Relaxed structures: amorphous Ge40Ga15S45

A learned potential made each cell by melting and quenching, and set its density. DFT then relaxed only the atoms.

A cell of the glass (12 Ga, 32 Ge and 36 S atoms), relaxed in r2SCAN-D3:
80
Lattice="12.3909 0 0 0 12.3909 0 0 0 12.3909" pbc="T T T"
S 5.776 9.647 0.11
S 8.691 12.005 0.09
Ge 11.312 4.93 0.18
Ga 6.405 11.859 0.178
Ga 3.421 9.687 0.345
S 12.269 8.287 0.556
Ga 9.126 1.787 0.859
S 8.219 7.285 0.884
S 3.244 7.506 0.925
S 4.178 2.335 1.204
Ge 1.169 2.644 1.265
S 2.163 11.192 1.42
Ge 9.875 6.169 1.949
Ge 5.287 0.54 2.129
S 1.543 4.747 2.421
Ge 9.815 10.284 2.724
S 6.383 5.566 3.044
S 0.261 1.496 3.081
Ge 3.564 11.486 3.125
Ge 8.658 2.401 3.168
Ge 3.117 7.645 3.316
Ge 10.753 8.029 3.419
S 7.653 9.962 3.442
Ge 8.518 4.81 3.489
S 4.436 9.501 3.655
Ge 6.414 1.837 3.837
Ge 5.25 3.98 4.071
Ge 0.778 8.492 4.162
Ge 2.689 4.287 4.296
Ge 1.464 2.194 4.865
Ge 10.467 11.403 4.895
Ge 9.979 1.446 5.011
Ge 2.359 12.309 5.146
Ge 0.446 10.821 5.3
S 9.642 7.48 5.471
Ga 8.218 9.266 5.463
Ge 8.738 5.304 5.915
Ge 11.709 2.766 6.137
S 5.78 11.507 6.087
Ga 6.422 1.271 6.191
S 0.941 7.351 6.179
Ga 2.444 5.586 6.377
Ge 5.832 4.566 6.593
S 10.933 4.769 6.618
S 9.368 10.761 6.776
S 8.48 2.015 6.86
S 4.527 6.342 6.966
S 4.523 2.436 7.054
S 3.792 9.258 7.068
Ge 6.166 9.383 7.053
Ge 3.714 11.575 7.113
Ge 11.708 8.38 7.643
S 0.724 10.615 7.617
S 1.576 4.454 8.149
S 11.575 1.912 8.383
Ga 3.143 3.052 8.8
Ga 0.319 0.01 9.006
Ge 9.365 1.477 9.008
Ge 6.545 4.669 9.052
Ge 3.075 8.155 9.214
S 6.485 10.206 9.158
S 7.056 6.858 9.537
S 0.417 7.687 9.603
Ga 3.865 12.023 9.565
S 2.199 1.213 9.906
Ge 8.57 3.625 10.133
Ge 9.264 11.367 10.119
S 9.586 8.892 10.168
S 4.584 4.198 10.332
Ge 5.469 8.574 10.333
S 10.089 5.317 10.506
S 2.751 10.213 10.506
S 5.739 0.595 10.578
S 11.657 11.51 10.833
Ga 11.69 9.125 10.971
Ga 8.742 7.05 11.162
Ga 5.378 2.56 11.729
Ge 1.24 6.637 12.03
S 7.574 3.264 12.2
S 11.073 2.588 12.388

A cell of the glass (12 Ga, 32 Ge and 36 S atoms), relaxed in r2SCAN-D3:
80
Lattice="12.3909 0 0 0 12.3909 0 0 0 12.3909" pbc="T T T"
S 1.111 5.089 0.16
Ga 6.578 5.571 0.418
Ge 9.618 0.305 0.564
Ga 5.555 11.297 0.586
S 11.448 1.827 0.701
S 4.958 9.097 0.658
Ge 1.972 12.106 0.759
S 11.074 7.729 1.081
S 8.289 9.471 1.507
Ge 2.816 5.597 1.552
S 8.42 2.011 1.726
Ge 5.691 2.296 1.884
Ge 1.753 10.018 2.321
S 2.129 1.543 2.387
Ge 9.778 10.906 2.461
S 6.565 6.509 2.56
Ga 11.747 9.407 2.594
Ga 12.387 2.213 2.738
Ge 3.519 3.398 2.748
S 5.615 12.351 2.718
Ge 2.913 7.845 3.011
Ge 5.386 8.586 3.123
Ge 8.887 3.614 3.492
S 12.14 4.327 3.472
S 11.331 0.571 3.998
S 6.538 3.098 3.999
Ga 6.345 5.332 4.547
S 2.323 11 4.502
Ge 4.136 0.367 4.607
S 11.603 8.063 4.56
S 8.78 10.626 4.663
Ge 1.453 7.342 5.082
Ge 9.847 1.885 5.205
Ge 3.135 3.576 5.208
Ge 1.041 4.874 5.25
Ga 0.549 12.099 5.512
S 4.406 5.657 5.656
S 8.113 6.029 5.75
Ga 10.346 9.481 5.952
Ge 5.537 8.964 6.057
Ge 8.198 0.156 6.154
Ge 5.827 11.519 6.309
S 1.18 1.599 6.575
Ge 11.532 2.405 7.046
S 6.553 2.842 7.037
S 11.695 10.966 6.967
S 12.045 4.661 7.097
Ge 7.321 7.583 7.187
Ge 4.452 3.716 7.361
Ge 1.934 8.079 7.515
S 9.175 8.717 7.775
S 4.037 8.973 7.783
Ge 11.915 8.277 8.366
S 8.867 0.231 8.52
S 5.154 12.37 8.485
S 2.578 6.035 8.714
S 9.386 4.06 8.91
Ga 7.121 3.87 8.951
S 1.723 11.651 9.151
Ge 10.392 1.898 9.253
Ge 6.594 6.261 9.278
Ge 0.708 4.737 9.567
Ga 3.744 11.087 9.821
Ga 6.975 0.424 9.853
Ga 0.35 10.007 9.924
S 11.667 6.574 10.037
Ge 4.301 6.72 10.154
S 6.52 2.531 10.772
Ge 10.331 3.772 11.118
Ge 3.828 8.955 11.072
S 7.576 6.926 11.234
S 11.251 11.203 11.244
Ge 0.355 0.632 11.354
S 7.249 11.334 11.482
S 1.621 8.984 11.8
S 3.906 0.091 11.941
Ga 0.286 7.104 12.029
Ge 9.493 8.94 12.012
S 4.35 5.311 12.083
Ge 8.04 3.489 12.34

A cell of the glass (12 Ga, 32 Ge and 36 S atoms), relaxed in r2SCAN-D3:
80
Lattice="12.3909 0 0 0 12.3909 0 0 0 12.3909" pbc="T T T"
Ge 12.302 9.022 0.331
S 2.164 8.92 0.511
Ge 6 11.457 0.832
Ge 4.916 3.017 1.023
Ge 12.293 11.617 1.037
S 9.852 2.73 1.231
S 2.076 5.696 1.342
Ge 0.665 1.952 1.521
S 3.757 11.744 1.604
Ge 10.433 5.614 1.666
S 10.065 11.401 1.725
Ge 6.856 4.496 1.943
Ge 3.09 1.618 2.137
Ge 0.296 4.439 2.083
S 11.5 7.769 2.197
Ga 9.638 0.997 2.671
S 5.572 6.531 2.656
Ge 7.256 10.889 2.95
S 0.642 10.747 3.147
S 7.418 0.841 3.339
Ge 3.394 5.808 3.25
S 8.468 7.861 3.777
Ga 0.48 7.242 3.953
S 2.625 8.024 4.029
S 11.239 1.384 4.316
S 0.475 4.931 4.346
S 2.87 1.096 4.363
Ge 2.676 11.181 4.379
Ge 6.716 6.882 4.73
Ga 5.376 10.559 4.7
Ge 2.647 3.814 4.754
Ga 11.689 11.556 4.812
S 9.454 4.435 4.898
S 5.834 3.302 5.065
S 9.641 10.785 5.434
Ga 6.779 1.322 5.532
Ga 9.567 8.486 5.659
Ga 7.435 4.702 5.824
Ga 10.092 2.576 5.921
S 11.768 7.758 5.902
S 5.597 8.583 5.926
Ga 3.498 7.626 6.183
S 0.926 11.32 6.415
S 5.379 12.162 6.448
Ge 3.648 5.269 6.564
S 8.493 1.428 7.043
Ge 1.509 2.893 7.038
Ga 0.336 9.274 7.306
S 8.697 7.484 7.439
S 11.63 2.98 7.593
Ge 9.708 11.865 7.736
S 1.884 5.143 8.033
S 2.395 8.591 8.019
S 7.473 4.427 8.122
Ge 5.267 4.694 8.314
Ge 2.689 1.117 8.415
S 7.883 10.736 8.564
Ga 5.652 11.601 8.861
S 11.381 9.402 9.201
S 5.187 6.731 9.275
Ge 8.848 8.67 9.358
Ge 4.269 2.756 9.466
Ga 11.496 2.178 9.729
Ge 2.076 6.863 9.706
S 6.116 1.397 9.868
S 1.131 1.15 10.229
Ge 4.246 9.995 10.297
S 9.847 0.889 10.493
Ge 12.102 7.651 10.566
S 12.202 4.184 10.67
Ge 8.447 4.6 10.828
Ge 4.187 6.51 11.348
Ge 10.62 5.781 11.413
Ge 3.662 3.965 11.487
Ge 8.629 2.263 11.794
Ge 1.448 2.888 11.776
S 5.907 9.708 11.882
S 6.961 5.583 12.132
Ge 2.482 11.029 12.121
Ge 6.347 1.346 12.207

A cell of the glass (12 Ga, 32 Ge and 36 S atoms), relaxed in r2SCAN-D3:
80
Lattice="12.3909 0 0 0 12.3909 0 0 0 12.3909" pbc="T T T"
S 1.883 1.263 0.226
Ge 9.143 11.214 0.154
Ge 4.526 6.011 0.299
Ge 0.731 3.269 0.611
Ge 9.739 5.461 0.565
Ge 0.315 7.807 0.642
Ge 4.153 9.998 0.59
Ge 8.123 3.593 0.673
S 11.225 12.121 0.816
Ge 3.033 4.24 1.383
S 1.668 9.48 1.582
Ge 3.78 1.851 1.694
Ge 11.231 1.903 1.928
Ge 4.9 7.877 1.92
Ge 7.355 8.145 1.911
S 10.826 8.756 1.905
S 6.317 4.052 1.992
Ge 7.805 10.538 2.114
S 5.747 11.544 2.087
S 8.993 2.089 2.175
S 11.128 5.348 2.318
Ga 12.225 10.554 2.332
S 2.387 4.842 3.449
Ge 10.877 7.201 3.716
Ge 2.272 2.57 3.775
S 8.407 7.359 3.825
Ge 7.669 4.28 3.895
S 8.81 11.161 4.013
Ge 12.328 1.684 4.218
Ga 4.992 11.139 4.219
Ge 4.683 7.405 4.381
Ge 0.25 11.587 4.523
S 5.44 0.854 4.901
Ga 8.189 9.284 5.054
S 2.637 11.202 5.136
S 5.815 5.578 5.181
Ge 7.45 2.085 5.377
S 5.82 9.304 5.373
S 2.782 7.437 5.566
S 2.961 2.7 6.036
S 10.539 4.671 6.13
Ge 11.263 2.484 6.351
Ga 11.47 10.554 6.496
Ga 2.583 9.409 6.639
S 9.618 8.959 6.809
Ge 4.59 4.667 6.99
Ge 4.549 1.105 7.078
Ge 11.915 6.439 7.129
S 6.219 2.919 7.291
Ge 9.151 1.434 7.393
Ga 1.04 2.835 7.479
S 0.6 9.434 7.815
S 1.41 5.122 7.935
Ge 8.868 5.134 7.978
S 10.547 12.002 8.026
S 7.038 11.25 8.189
S 3.967 9.76 8.454
Ga 9.024 10.324 8.681
S 1.466 1.096 8.848
S 6.088 6.545 9.098
S 10.49 6.533 9.108
S 9.327 3.447 9.674
Ga 4.779 8.176 9.888
Ge 0.413 10.857 9.859
Ga 2.22 5.044 10.084
S 3.911 3.596 10.335
Ga 6.423 11.491 10.316
Ga 2.856 1.643 10.487
Ge 2.907 10.28 10.556
Ge 7.167 3.153 10.76
S 0.316 3.897 10.823
Ga 10.676 4.976 10.789
S 4.28 12.256 10.778
S 11.838 8.902 11
Ge 9.544 9.272 10.986
S 2.982 7.039 11.073
Ge 6.631 5.713 11.153
S 8.007 0.363 11.39
S 6.165 9.422 11.363
Ge 8.346 7.329 12.202

A cell of the glass (12 Ga, 32 Ge and 36 S atoms), relaxed in r2SCAN-D3:
80
Lattice="12.3909 0 0 0 12.3909 0 0 0 12.3909" pbc="T T T"
S 7.813 6.427 0.054
Ga 6.771 8.527 0.088
Ga 6.304 4.7 0.303
Ge 7.437 0.681 0.531
S 1.463 7.81 0.67
Ga 10.097 9.48 0.657
Ga 3.544 6.811 1.138
S 8.015 10.139 1.103
Ge 3.872 1.892 1.407
S 4.953 8.643 1.499
Ga 1.458 10.047 1.483
S 10.088 4.131 1.823
Ge 0.122 6.158 1.828
S 11.607 10.85 1.851
Ga 8.953 6.112 2.045
S 5.428 0.215 2.127
Ge 8.521 2.498 2.089
S 10.572 7.704 2.107
Ge 0.198 2.402 2.2
S 2.001 0.837 2.351
S 6.605 3.794 2.468
S 2.976 5.727 3.031
Ge 11.387 0.316 3.287
S 2.433 9.844 3.484
Ge 6.157 8.325 3.563
Ge 3.946 3.726 3.822
Ge 7.395 5.529 3.887
Ge 9.374 1.475 4.178
Ga 2.101 11.908 4.23
Ga 5.806 0.063 4.344
Ge 0.213 6.065 4.399
Ge 0.325 3.566 4.511
S 6.969 10.491 4.622
Ge 4.282 7.601 5.083
Ge 5.272 5.343 5.218
S 0.099 12.236 5.206
S 7.265 1.576 5.332
S 3.896 0.03 5.63
Ge 9.096 4.829 5.578
Ge 10.673 2.887 5.74
S 2.373 3.65 5.696
Ge 10.615 6.761 5.679
Ge 10.648 9.3 5.657
Ge 1.888 7.273 5.833
Ga 3.393 1.948 6.828
S 0.462 8.956 6.807
Ga 6.987 9.997 6.871
S 5.452 8.266 7.059
Ga 6.949 1.324 7.601
Ge 5.786 5.134 7.613
S 9.071 9.27 7.614
S 8.071 4.871 7.683
S 11.192 6.153 7.841
S 2.396 6.416 7.924
Ge 11.006 1.939 8.025
S 5.229 2.779 8.026
Ge 1.629 11.26 8.018
S 6.15 11.647 8.229
S 2.006 1.364 8.466
Ge 11.636 12.01 8.709
S 8.829 1.583 8.845
Ge 0.51 7.674 8.895
Ge 4.58 7.142 9.02
Ge 12.22 3.821 9.336
Ge 9.268 6.327 9.289
Ge 9.607 10.688 9.51
S 2.219 10.16 10.005
S 6.368 9.059 10.349
Ge 2.891 2.449 10.416
Ge 7.214 11.23 10.422
S 10.32 4.521 10.641
Ga 9.101 2.646 10.899
S 10.694 9.171 10.893
Ge 12.13 0.424 11.008
S 0.634 2.512 11.227
S 6.867 2.794 11.505
S 3.53 0.501 11.669
Ge 1.737 11.418 11.806
S 4.301 5.382 11.969
S 10.18 1.013 12.139

A cell of the glass (12 Ga, 32 Ge and 36 S atoms), relaxed in r2SCAN-D3:
80
Lattice="12.3909 0 0 0 12.3909 0 0 0 12.3909" pbc="T T T"
S 4.288 1.909 0.246
S 8.358 4.814 0.183
Ge 12.092 6.354 0.197
Ge 11.9 8.766 0.551
S 4.021 10.926 0.639
S 0.117 0.571 0.695
Ge 7.424 8.521 0.789
Ge 5.052 7.717 1.035
Ge 8.033 10.961 0.952
Ge 2.073 5.805 1.119
Ge 11.526 2.598 1.225
S 4.912 5.25 1.386
Ge 2.535 1.329 1.685
Ge 8.694 6.56 1.692
Ge 10.213 9.992 1.788
S 1.334 3.536 1.859
Ge 1.663 8.824 1.914
Ge 11.085 6.521 2.458
Ge 11.748 11.744 2.492
Ga 5.066 10.589 2.726
S 7.46 2.302 2.786
Ga 6.095 4.146 3.14
S 1.682 6.917 3.175
S 5.122 8.404 3.204
S 7.268 11.122 3.204
S 7.487 5.878 3.6
Ge 1.287 10.649 3.571
S 4.296 0.091 3.79
Ge 10.338 8.527 3.812
Ge 11.056 4.561 3.911
Ga 9.28 2.911 4.138
Ge 10.863 0.925 4.211
Ga 6.501 0.688 4.27
Ge 1.082 3.86 4.336
S 4.61 3.465 4.682
S 0.011 9.206 4.897
S 0.526 1.616 5.049
Ge 2.376 12.202 5.417
S 9.809 11.614 5.622
S 7.99 8.487 5.697
Ga 8.34 6.3 5.755
S 10.622 5.815 5.887
Ge 8.342 2.839 6.437
Ga 4.951 4.533 6.616
Ga 11.519 10.488 6.562
Ge 6.73 1.026 6.722
Ge 2.131 6.962 6.792
S 5.123 10.108 6.78
S 7.298 4.795 7.125
S 4.367 6.591 7.149
Ge 8.243 11.65 7.403
Ge 4.295 0.95 7.495
Ge 7.157 9.37 7.529
S 10.275 2.537 7.711
S 1.077 4.778 7.823
S 0.586 11.687 7.76
Ga 11.197 4.702 7.859
S 10.923 8.888 8.157
S 4.371 3.15 8.392
Ga 4.073 10.037 8.748
S 2.347 8.459 8.859
Ga 0.57 9.794 8.996
S 9.863 5.77 9.319
Ge 2.101 3.235 9.391
Ge 6.908 7.832 9.533
S 9.171 11.995 9.506
S 3.73 12.178 9.568
Ga 9.51 2.022 9.84
Ga 10.113 9.954 10.069
Ge 6.879 4.508 10.441
S 5.49 9.449 10.431
S 7.408 2.263 10.451
S 2.805 4.887 10.913
S 11.235 2.998 11.117
S 8.701 8.401 11.06
S 12.134 10.286 11.099
Ge 5.544 11.84 11.265
Ge 10.36 5.136 11.395
Ge 4.692 3.97 11.758
Ge 3.091 8.83 12.237
